Computed properties of Li3SeO4F (P-43m)

Li3SeO4F was modelled from Na3SeO4F (P-43m; itself a constructed crystal) by replacing Na by Li.

HSE06: hybrid DFT (VASP), gave the structure
r2SCAN: meta-GGA DFT (VASP), relaxed for itself
SevenNet-0: machine-learned potential, relaxed for itself

Computing times, on virtual CPUs of a shared Intel Xeon server
Method | k-points | One run
HSE06 (VASP) | 5×5×5 | not given
r2SCAN (VASP) | 6×6×6 | not given
MS2 (GPAW) | 6×6×6 | 2.4 min on 2 CPUs
TASK (VASP) | 6×6×6 | not given
B3PW91 (VASP) | 3×3×3 | not given
HSE06+BSE (VASP) | 5×5×5 | not given
SevenNet-0 | n/a | under 1 s on 1 CPU
One run is the wall time to compute the 9-atom cell from scratch, at fixed geometry with those k-points, plus any analysis of its bands, orbitals and charges, which differs between methods. Semilocal runs correct the energies, forces and stresses of HSE06 (VASP) for a coarse k-mesh, and a single run's time leaves them out. The time of a method with +BSE in its name includes its semilocal bands and screening, but not the run whose gap it borrows.

A machine-learned potential finds that this structure, once disturbed, distorts and gains at least 99 meV per atom.

The crystal is cubic (P-43m). Its primitive cell in JSON:
{"lattice_angstrom": [[4.6569, 0.0, 0.0], [0.0, 4.6569, 0.0], [0.0, 0.0, 4.6569]], "species": ["O", "O", "O", "O", "F", "Li", "Li", "Li", "Se"], "fractional": [[0.2033, 0.2033, 0.2033], [0.2033, 0.7967, 0.7967], [0.7967, 0.7967, 0.2033], [0.7967, 0.2033, 0.7967], [0.5, 0.5, 0.5], [0.0, 0.5, 0.5], [0.5, 0.0, 0.5], [0.5, 0.5, 0.0], [0.0, 0.0, 0.0]]}

Property | HSE06 | r2SCAN | SevenNet-0
Band gap (eV) | 6.32 | 4.83 | n/a
Formation energy (eV/atom) | −1.722 | −1.824 | −1.678
Volume per atom (Å³) | 11.22 | 11.03 | 11.53
Harmonic-mean electron mass (m_e) | n/a | 0.734 | n/a
Highest TO phonon at Γ (cm⁻¹) | n/a | n/a | 828

In HSE06 the gap is indirect. TASK in the program VASP disagrees on the harmonic-mean electron mass, giving 1.135 m_e. Excitons were added by the Bethe-Salpeter equation (HSE06+BSE, in VASP), on PBEsol bands moved rigidly to the gap of HSE06. In tests, such excitons' binding energies lay up to 35% above those of published calculations. The ions are held still. In a polar crystal their screening weakens the real binding, at times severalfold if it is well under 1 eV. The equation's k-mesh and limited bands can put its refractive index 5% off, or 10% near the absorption edge. HSE06's gap is often 1 to 3 eV too narrow in a wide-gap crystal, and about 1 eV in a thin film, which puts the excitons too low by as much, and an index up to 15% too high. In HSE06+BSE, the lowest direct exciton's binding energy is 2.16 eV, the lowest bright exciton's energy is 5.42 eV and the mean refractive index at 589 nm is 1.74. The binding energy counts from the smallest direct gap, and that exciton is dark or weak.

At 0 K, PBEsol in the program VASP finds it unstable, with imaginary vibration at the zone centre (down to 168i cm⁻¹).